Relaxed structures from a DFT study of the reaction Si2H6(g) → Si2H5* + H* (dissociative adsorption) at two bonded surface atoms (bare Ge and bare Ge) on otherwise H-covered Ge(110)

They can include metastable forms and reference structures, such as a clean host or a free molecule. Learned potentials proposed many of the starting structures, and made any amorphous part.

A slab (Ge60H28Si2), relaxed in r2SCAN+rVV10 with the first 24 atoms held:
90
Lattice="12.0007 0 0 0 11.3144 0 0 0 27.5" pbc="T T F"
H 0 0.889 6
H 4 0.889 6
H 8.001 0.889 6
H 2 3.354 6
H 6 3.354 6
H 10.001 3.354 6
H 0 6.546 6
H 4 6.546 6
H 8.001 6.546 6
H 2 9.011 6
H 6 9.011 6
H 10.001 9.011 6
Ge 0 0 7.257
Ge 4 0 7.257
Ge 8.001 0 7.257
Ge 2 4.243 7.257
Ge 6 4.243 7.257
Ge 10.001 4.243 7.257
Ge 0 5.657 7.257
Ge 4 5.657 7.257
Ge 8.001 5.657 7.257
Ge 2 9.9 7.257
Ge 6 9.9 7.257
Ge 10.001 9.9 7.257
Ge 4.005 1.413 9.236
Ge 7.993 1.412 9.24
Ge 11.997 1.414 9.237
Ge 1.999 2.818 9.226
Ge 5.999 2.832 9.237
Ge 9.997 2.826 9.237
Ge 0.001 7.077 9.233
Ge 4.002 7.071 9.243
Ge 8.001 7.073 9.237
Ge 2.003 8.485 9.236
Ge 6.001 8.483 9.236
Ge 10 8.488 9.237
Ge 0.007 0.001 11.23
Ge 5.996 4.243 11.229
Ge 9.996 4.247 11.222
Ge 2.007 4.256 11.201
Ge 7.995 5.661 11.229
Ge 11.999 5.662 11.224
Ge 2.007 9.897 11.231
Ge 5.994 9.876 11.242
Ge 9.997 9.909 11.227
Ge 4.007 11.309 11.224
Ge 7.988 11.313 11.238
Ge 4.004 5.67 11.251
Ge 4.033 1.414 13.212
Ge 7.987 1.425 13.226
Ge 11.996 1.424 13.224
Ge 2.022 2.809 13.192
Ge 9.997 2.829 13.211
Ge 6.003 2.866 13.242
Ge 7.992 7.06 13.233
Ge 11.996 7.104 13.199
Ge 5.968 8.445 13.236
Ge 2.019 8.483 13.224
Ge 9.977 8.491 13.214
Ge 3.964 6.991 13.32
Ge 2.196 4.559 14.891
Ge 5.916 4.321 15.201
Ge 10.01 4.256 15.18
Ge 0.018 5.639 15.16
Ge 7.99 5.618 15.198
Ge 2.001 9.921 15.196
Ge 5.998 9.9 15.191
Ge 9.992 9.918 15.185
Ge 4.007 11.299 15.186
Ge 7.99 11.298 15.19
Ge 11.996 11.298 15.187
Ge 4.074 5.954 15.632
H 4.026 0.892 16.434
H 11.975 0.882 16.443
H 2.007 3.127 16.361
H 6.028 3.366 16.416
H 10.046 3.36 16.434
H 0.075 6.531 16.417
H 8.032 6.536 16.438
H 10.004 9.023 16.441
H 7.986 0.867 16.453
H 1.998 9.035 16.456
H 5.995 9.031 16.463
Si 1.733 3.01 17.857
H 0.274 3.232 18.015
H 2.077 1.611 18.21
H 4.434 4.488 18.631
H 2.487 5.942 18.83
Si 3.011 4.572 19.038
H 2.894 4.214 20.477

A slab (Ge60H28Si2), relaxed in r2SCAN+rVV10 with the first 24 atoms held:
90
Lattice="12.0007 0 0 0 11.3144 0 0 0 27.5" pbc="T T F"
H 0 0.889 6
H 4 0.889 6
H 8.001 0.889 6
H 2 3.354 6
H 6 3.354 6
H 10.001 3.354 6
H 0 6.546 6
H 4 6.546 6
H 8.001 6.546 6
H 2 9.011 6
H 6 9.011 6
H 10.001 9.011 6
Ge 0 0 7.257
Ge 4 0 7.257
Ge 8.001 0 7.257
Ge 2 4.243 7.257
Ge 6 4.243 7.257
Ge 10.001 4.243 7.257
Ge 0 5.657 7.257
Ge 4 5.657 7.257
Ge 8.001 5.657 7.257
Ge 2 9.9 7.257
Ge 6 9.9 7.257
Ge 10.001 9.9 7.257
Ge 4.006 1.414 9.236
Ge 7.993 1.411 9.241
Ge 11.998 1.414 9.235
Ge 2 2.818 9.227
Ge 6 2.833 9.238
Ge 9.996 2.826 9.237
Ge 0.001 7.077 9.231
Ge 4.002 7.071 9.245
Ge 8.001 7.073 9.237
Ge 2.004 8.484 9.235
Ge 6.001 8.483 9.237
Ge 10 8.487 9.237
Ge 0.009 -0.001 11.226
Ge 5.996 4.244 11.23
Ge 9.996 4.248 11.224
Ge 2.009 4.259 11.201
Ge 7.995 5.663 11.231
Ge 11.999 5.663 11.221
Ge 2.009 9.897 11.229
Ge 5.994 9.874 11.244
Ge 9.998 9.909 11.226
Ge 4.009 11.308 11.224
Ge 7.989 11.313 11.239
Ge 4.005 5.673 11.257
Ge 4.034 1.416 13.209
Ge 7.989 1.427 13.226
Ge 11.997 1.425 13.214
Ge 2.023 2.809 13.189
Ge 10 2.831 13.213
Ge 6.006 2.867 13.243
Ge 7.995 7.061 13.236
Ge 11.997 7.107 13.194
Ge 5.969 8.445 13.242
Ge 2.021 8.482 13.222
Ge 9.979 8.493 13.215
Ge 3.966 6.988 13.333
Ge 2.192 4.552 14.893
Ge 5.922 4.319 15.203
Ge 10.018 4.259 15.182
Ge 0.022 5.645 15.154
Ge 7.994 5.617 15.2
Ge 1.999 9.921 15.192
Ge 6 9.904 15.197
Ge 9.992 9.921 15.187
Ge 4.005 11.3 15.182
Ge 7.992 11.304 15.192
Ge 11.996 11.301 15.176
Ge 4.071 5.941 15.652
H 4.016 0.898 16.43
H 11.975 0.9 16.421
H 1.876 3.06 16.35
H 6.053 3.36 16.412
H 10.066 3.368 16.441
H 0.081 6.536 16.411
H 8.036 6.535 16.439
H 10.01 9.03 16.444
H 7.991 0.874 16.454
H 1.993 9.035 16.451
H 5.996 9.037 16.47
Si 2.274 3.13 17.819
H 3.747 3.29 17.844
H 1.98 11.286 18.195
H 1.622 4.349 18.359
Si 1.557 1.191 18.924
H 0.083 1.207 19.08
H 2.188 1.2 20.27

A slab (Ge60H28Si2), relaxed in r2SCAN+rVV10 with the first 24 atoms held:
90
Lattice="12.0007 0 0 0 11.3144 0 0 0 27.5" pbc="T T F"
H 0 0.889 6
H 4 0.889 6
H 8.001 0.889 6
H 2 3.354 6
H 6 3.354 6
H 10.001 3.354 6
H 0 6.546 6
H 4 6.546 6
H 8.001 6.546 6
H 2 9.011 6
H 6 9.011 6
H 10.001 9.011 6
Ge 0 0 7.257
Ge 4 0 7.257
Ge 8.001 0 7.257
Ge 2 4.243 7.257
Ge 6 4.243 7.257
Ge 10.001 4.243 7.257
Ge 0 5.657 7.257
Ge 4 5.657 7.257
Ge 8.001 5.657 7.257
Ge 2 9.9 7.257
Ge 6 9.9 7.257
Ge 10.001 9.9 7.257
Ge 4.003 1.411 9.237
Ge 7.989 1.409 9.241
Ge 11.994 1.412 9.238
Ge 1.997 2.815 9.226
Ge 5.996 2.83 9.237
Ge 9.992 2.822 9.236
Ge 3.999 7.068 9.246
Ge 7.998 7.07 9.238
Ge 11.998 7.076 9.229
Ge 2.001 8.483 9.236
Ge 5.997 8.481 9.236
Ge 9.996 8.486 9.237
Ge 5.99 4.237 11.231
Ge 9.991 4.24 11.224
Ge 2.004 4.252 11.203
Ge 7.989 5.655 11.23
Ge 11.993 5.654 11.213
Ge 2.004 9.893 11.23
Ge 5.987 9.869 11.245
Ge 9.992 9.906 11.226
Ge 0.003 11.31 11.231
Ge 4.003 11.305 11.226
Ge 7.982 11.308 11.238
Ge 4.001 5.667 11.257
Ge 4.026 1.406 13.217
Ge 7.981 1.418 13.227
Ge 11.989 1.414 13.227
Ge 2.014 2.8 13.192
Ge 9.992 2.821 13.214
Ge 5.997 2.858 13.245
Ge 7.986 7.052 13.235
Ge 11.988 7.101 13.179
Ge 5.962 8.437 13.241
Ge 2.014 8.473 13.218
Ge 9.969 8.486 13.212
Ge 3.96 6.982 13.332
Ge 2.182 4.553 14.89
Ge 0.005 5.643 15.137
Ge 5.912 4.311 15.205
Ge 10.007 4.25 15.182
Ge 7.984 5.61 15.2
Ge 1.989 9.902 15.192
Ge 5.992 9.893 15.196
Ge 9.985 9.908 15.187
Ge 3.993 11.283 15.187
Ge 7.984 11.291 15.191
Ge 11.99 11.286 15.19
Ge 4.065 5.937 15.65
H 3.996 0.872 16.439
H 11.977 0.866 16.446
H 1.887 3.146 16.373
H 6.041 3.353 16.414
H 10.068 3.365 16.443
H 8.027 6.528 16.44
H 0.053 6.554 16.379
H 1.988 9.011 16.449
H 9.994 9.011 16.441
H 7.981 0.861 16.453
H 5.996 9.023 16.466
Si 2.282 3.15 17.848
H 3.759 3.261 17.878
H 1.855 1.822 18.358
H 1.695 6.216 18.482
H 11.74 4.797 18.744
Si 1.203 4.903 18.955
H 1.498 4.754 20.403
